Relaxed crystal structures

LiZnGe (P-6m2), relaxed in PBE:
{"group": "P-6m2", "cell": {"a": 4.277, "c": 9.444}, "sites": [["Li", "1a", 0, 0, 0], ["Li", "2g", 0, 0, 0.3333], ["Zn", "1d", "1/3", "2/3", 0.5], ["Zn", "2i", "2/3", "1/3", 0.2054], ["Ge", "1f", "2/3", "1/3", 0.5], ["Ge", "2h", "1/3", "2/3", 0.1364]]}

Li12Si2B3 (P6/mmm), relaxed in PBE:
{"group": "P6/mmm", "cell": {"a": 7.631, "c": 4.723}, "sites": [["Si", "2c", "1/3", "2/3", 0], ["Li", "6j", 0.3257, 0, 0], ["Li", "6m", 0.2155, 0.431, 0.5], ["B", "1b", 0, 0, 0.5], ["B", "2e", 0, 0, 0.1658]]}

Li11Si2B3 (Cmmm), relaxed in PBE:
{"group": "Cmmm", "cell": {"a": 4.634, "b": 23.356, "c": 4.301}, "sites": [["B", "2a", 0, 0, 0], ["B", "4g", 0.3331, 0, 0], ["Li", "2c", 0.5, 0, 0.5], ["Li", "4i", 0, 0.41, 0], ["Li", "4j", 0, 0.066, 0.5], ["Si", "4j", 0, 0.3457, 0.5], ["Li", "4i", 0, 0.1447, 0], ["Li", "4i", 0, 0.292, 0], ["Li", "4j", 0, 0.2171, 0.5]]}

Li12Si3B2 (R-3m), relaxed in PBE:
{"group": "R-3m", "cell": {"a": 4.343, "c": 42.248}, "sites": [["B", "6c", 0, 0, 0.0187], ["Si", "6c", 0, 0, 0.0657], ["Li", "6c", 0, 0, 0.126], ["Li", "6c", 0, 0, 0.183], ["Li", "6c", 0, 0, 0.252], ["Li", "6c", 0, 0, 0.3153], ["Li", "6c", 0, 0, 0.3774], ["Li", "6c", 0, 0, 0.4373], ["Si", "3b", 0, 0, 0.5]]}

Li15Mg2Si3 (R-3m), relaxed in PBE:
{"group": "R-3m", "cell": {"a": 4.53, "c": 55.176}, "sites": [["Si", "3a", 0, 0, 0], ["Li", "6c", 0, 0, 0.0487], ["Li", "6c", 0, 0, 0.0945], ["Li", "6c", 0, 0, 0.1508], ["Mg", "6c", 0, 0, 0.2053], ["Si", "6c", 0, 0, 0.2548], ["Li", "6c", 0, 0, 0.3022], ["Li", "6c", 0, 0, 0.3463], ["Li", "6c", 0, 0, 0.3992], ["Li", "6c", 0, 0, 0.4428], ["Li", "3b", 0, 0, 0.5]]}
